Relaxed structures: Cc Cu2SnS3(010) on I-42d CuInS2(110)

1 cell of Cu2SnS3(010) on 1 of CuInS2(110), with [100] along [1-11]; the film is strained by +2.6% and +1.8% in the plane and −1.8% along its normal. The learned potential PET-MAD placed the film on the substrate, for up to three pairs of terminations. DFT then relaxed up to 6 Å on each side of the interface, with the rest of the substrate held and the rest of the film rigid, and the same atoms of each slab alone.

The interface (28 Cu, 12 In, 48 S and 8 Sn atoms), relaxed in r2SCAN+rVV10:
96
Lattice="6.7768 0 0 -2.3177 6.3681 0 0 0 57.6" pbc="T T F"
S 1.046 3.769 6.708
S 5.702 0.843 6.832
In 1.35 5.997 7.441
Cu -0.854 2.984 7.508
Cu 2.058 3.312 8.69
S 4.342 3.916 8.777
In 0.067 0.03 8.857
S 2.329 0.976 8.997
S 1.138 4.064 10.683
In 5.593 3.179 10.792
Cu 1.089 6.367 10.792
S 5.591 0.704 10.917
S 2.187 0.704 12.629
Cu 0 0 12.742
In 2.23 3.184 12.742
S 4.546 4.072 12.854
S 5.705 0.888 14.572
In 3.388 0 14.685
Cu -1.159 3.184 14.685
S 1.028 3.888 14.798
S 4.416 3.888 16.516
In 0 0 16.629
Cu 2.23 3.184 16.629
S 2.316 0.888 16.742
S 1.157 4.072 18.459
Cu 3.388 0 18.572
In -1.159 3.184 18.572
S 5.575 0.704 18.685
S 2.187 0.704 20.403
Cu 0 0 20.516
In 2.23 3.184 20.516
S 4.546 4.072 20.628
S 5.705 0.888 22.346
In 3.388 0 22.459
Cu -1.159 3.184 22.459
S 1.028 3.888 22.572
S 4.411 3.888 24.28
Cu 2.23 3.171 24.393
In 4.455 6.367 24.396
S 2.314 0.881 24.516
S 1.146 4.067 26.211
In 5.609 3.176 26.33
Cu 3.385 0 26.351
S 5.58 0.7 26.452
S 2.176 0.699 28.176
Cu 6.751 0.022 28.329
In 2.236 3.202 28.255
S 4.541 4.079 28.371
S 5.711 0.843 30.172
Cu 5.574 3.121 30.227
Sn 3.414 0.046 30.254
S 0.983 3.919 30.28
S 4.353 4.049 31.932
Cu -2.291 6.342 31.993
S 2.144 0.855 32.137
Cu 2.257 3.143 32.099
S 5.524 0.73 33.807
Sn -1.126 3.261 33.798
S 1.164 4.036 33.898
Cu 1.001 6.332 33.903
Cu 2.159 3.131 35.745
S 2.323 0.829 35.785
Sn 0.015 0.079 35.88
S 4.369 3.909 35.856
S 0.977 4.033 37.515
Cu 1.081 6.338 37.621
Cu 5.627 3.156 37.667
S 5.523 0.851 37.776
S 2.144 0.725 39.436
Sn 2.241 3.263 39.414
S 4.55 4.015 39.507
Cu 4.394 6.321 39.538
S 5.712 0.829 41.415
Cu 5.547 3.131 41.375
Sn 3.403 0.079 41.511
S 0.981 3.909 41.487
S 4.365 4.033 43.146
Cu 2.238 3.156 43.298
Cu 4.469 6.338 43.252
S 2.134 0.851 43.406
Sn -1.147 3.263 45.045
S 5.533 0.725 45.066
S 1.162 4.015 45.138
Cu 1.005 6.321 45.169
S 2.313 0.849 47.016
Sn 0.012 0.094 47.144
Cu 2.141 3.151 47.089
S 4.355 3.93 47.1
S 0.899 4.107 48.8
Cu 3.285 0.07 48.961
S 5.473 0.87 49.013
Cu 5.571 3.179 48.977
Sn 2.471 2.925 50.176
Cu -2.064 6.128 50.215
S 4.493 3.997 50.84
S 2.164 0.681 50.892

The strained slab of Cc Cu2SnS3(010) alone (16 Cu, 24 S and 8 Sn atoms), relaxed in r2SCAN+rVV10:
48
Lattice="6.7768 0 0 -2.3177 6.3681 0 0 0 34.56" pbc="T T F"
S 0.985 3.846 6.846
S 5.654 0.819 6.901
Cu -0.929 2.944 7.505
Sn 1.338 6.079 7.596
Cu 2.14 3.255 8.745
S 4.309 4.054 8.732
Cu 4.416 6.358 8.746
S 2.06 0.92 8.923
S 5.512 0.753 10.649
Sn -1.149 3.277 10.602
Cu 0.955 6.346 10.641
S 1.152 4.033 10.713
S 2.323 0.829 12.602
Cu 2.159 3.131 12.562
Sn 0.015 0.079 12.698
S 4.369 3.909 12.674
S 0.977 4.033 14.333
Cu 1.081 6.338 14.439
Cu 5.627 3.156 14.485
S 5.523 0.851 14.594
Sn 2.241 3.263 16.232
S 2.144 0.725 16.253
S 4.55 4.015 16.325
Cu 4.394 6.321 16.356
S 5.712 0.829 18.233
Cu 5.547 3.131 18.193
Sn 3.403 0.079 18.328
S 0.981 3.909 18.304
S 4.365 4.033 19.963
Cu 2.238 3.156 20.116
Cu 4.469 6.338 20.069
S 2.134 0.851 20.224
S 5.533 0.725 21.884
Sn -1.147 3.263 21.862
S 1.162 4.015 21.956
Cu 1.005 6.321 21.986
S 2.313 0.849 23.834
Cu 2.141 3.151 23.907
S 4.355 3.93 23.918
Sn 0.012 0.094 23.961
S 0.899 4.107 25.617
Cu 3.285 0.07 25.779
S 5.473 0.87 25.83
Cu 5.571 3.179 25.794
Sn 2.471 2.925 26.994
Cu -2.064 6.128 27.033
S 2.164 0.681 27.709
S 4.493 3.997 27.658

The interface (28 Cu, 12 In, 48 S and 8 Sn atoms), relaxed in r2SCAN+rVV10:
96
Lattice="6.7768 0 0 -2.3177 6.3681 0 0 0 60.48" pbc="T T F"
S 1.046 3.769 7.03
S 5.702 0.843 7.154
Cu -0.854 2.984 7.83
In 1.35 5.997 7.762
Cu 2.058 3.312 9.012
S 4.342 3.916 9.099
In 0.067 0.03 9.179
S 2.329 0.976 9.319
S 1.138 4.064 11.005
In 5.593 3.179 11.114
Cu 1.089 6.367 11.114
S 5.591 0.704 11.239
S 2.187 0.704 12.951
Cu 0 0 13.063
In 2.23 3.184 13.063
S 4.546 4.072 13.176
S 5.705 0.888 14.894
In 3.388 0 15.007
Cu -1.159 3.184 15.007
S 1.028 3.888 15.12
S 4.416 3.888 16.838
In 0 0 16.95
Cu 2.23 3.184 16.95
S 2.316 0.888 17.063
S 1.157 4.072 18.781
Cu 3.388 0 18.894
In -1.159 3.184 18.894
S 5.575 0.704 19.007
S 2.187 0.704 20.725
Cu 0 0 20.837
In 2.23 3.184 20.837
S 4.546 4.072 20.95
S 5.705 0.888 22.668
In 3.388 0 22.781
Cu -1.159 3.184 22.781
S 1.028 3.888 22.894
S 4.424 3.889 24.614
In 6.772 0.002 24.724
Cu 2.24 3.187 24.716
S 2.311 0.896 24.83
S 1.148 4.083 26.526
In 5.608 3.206 26.7
Cu 1.017 6.362 26.686
S 5.528 0.716 26.764
Cu -2.039 6.171 28.096
In 2.283 3.169 28.526
S 2.249 0.712 28.556
S 4.572 4.052 28.774
S 0.947 4.036 30.514
Cu 0.447 6.183 30.494
S 2.32 0.751 32.447
Sn 2.226 3.204 32.379
S 4.55 4.139 32.38
Cu -1.986 6.292 32.99
Cu 3.403 0.059 34.342
S 5.6 0.751 34.372
Sn 5.568 3.184 34.433
S 1.14 4.123 34.444
S 2.181 0.919 36.099
Cu 0.064 0.023 36.194
Cu 2.291 3.207 36.24
S 4.421 4.093 36.348
S 5.702 0.943 38.008
Sn 1.032 6.352 37.986
Cu -1.106 3.283 38.11
S 1.115 3.925 38.08
Cu 2.287 3.291 39.948
S 4.506 3.923 39.987
S 2.312 0.947 40.059
Sn 4.421 6.349 40.083
S 1.035 4.093 41.718
Cu -1.095 3.207 41.824
Cu 3.449 0.023 41.87
S 5.58 0.909 41.979
Sn 2.191 3.168 43.617
S 4.543 4.127 43.638
Cu 0.053 0.099 43.741
S 2.274 0.741 43.71
Cu 3.446 0.106 45.578
S 5.665 0.739 45.618
Sn 5.58 3.164 45.714
S 1.153 4.131 45.69
S 2.194 0.908 47.348
Cu 0.064 0.023 47.455
Cu 2.291 3.207 47.501
S 4.421 4.093 47.609
S 5.725 0.917 49.287
S 1.01 3.94 49.284
Sn 1.051 6.366 49.253
Cu 5.604 3.215 49.377
Cu 2.462 3.044 50.666
S 4.399 4.037 51.171
S 2.395 0.922 51.325
Sn 0.035 0.113 51.451
Cu 5.354 2.701 52.504
S 5.996 0.95 53.475

The strained slab of Cc Cu2SnS3(010) alone (16 Cu, 24 S and 8 Sn atoms), relaxed in r2SCAN+rVV10:
48
Lattice="6.7768 0 0 -2.3177 6.3681 0 0 0 38.4" pbc="T T F"
S 1.418 4.156 7.559
Cu 0.787 5.891 8.571
Sn 2.238 3.335 9.589
S 4.611 4.141 9.726
S 2.155 0.891 9.875
Cu -2.096 6.272 10.394
Cu 3.328 0.042 11.67
S 5.525 0.759 11.768
Sn 5.583 3.189 11.788
S 1.167 4.114 11.756
Cu 0.057 0.029 13.539
S 2.16 0.927 13.46
Cu 2.283 3.213 13.585
S 4.414 4.099 13.693
Sn 1.025 6.358 15.331
S 5.695 0.949 15.353
S 1.108 3.931 15.425
Cu -1.113 3.289 15.455
Cu 2.28 3.297 17.293
S 4.499 3.929 17.332
S 2.305 0.953 17.404
Sn 4.414 6.355 17.428
S 1.028 4.099 19.063
Cu 3.442 0.029 19.215
Cu -1.102 3.213 19.169
S 5.573 0.915 19.324
Sn 2.184 3.174 20.962
S 4.536 4.133 20.983
Cu 0.046 0.105 21.086
S 2.267 0.747 21.055
Cu 3.439 0.113 22.923
S 5.658 0.745 22.963
S 1.146 4.137 23.035
Sn 5.573 3.171 23.059
S 2.187 0.915 24.693
Cu 0.057 0.029 24.8
Cu 2.283 3.213 24.846
S 4.414 4.099 24.954
Sn 3.362 0.005 26.598
S 5.718 0.923 26.632
S 1.002 3.946 26.629
Cu 5.597 3.221 26.722
Cu 2.454 3.05 28.011
S 4.391 4.043 28.516
S 2.388 0.928 28.67
Sn 0.028 0.119 28.796
Cu 5.347 2.707 29.849
S 5.989 0.956 30.82
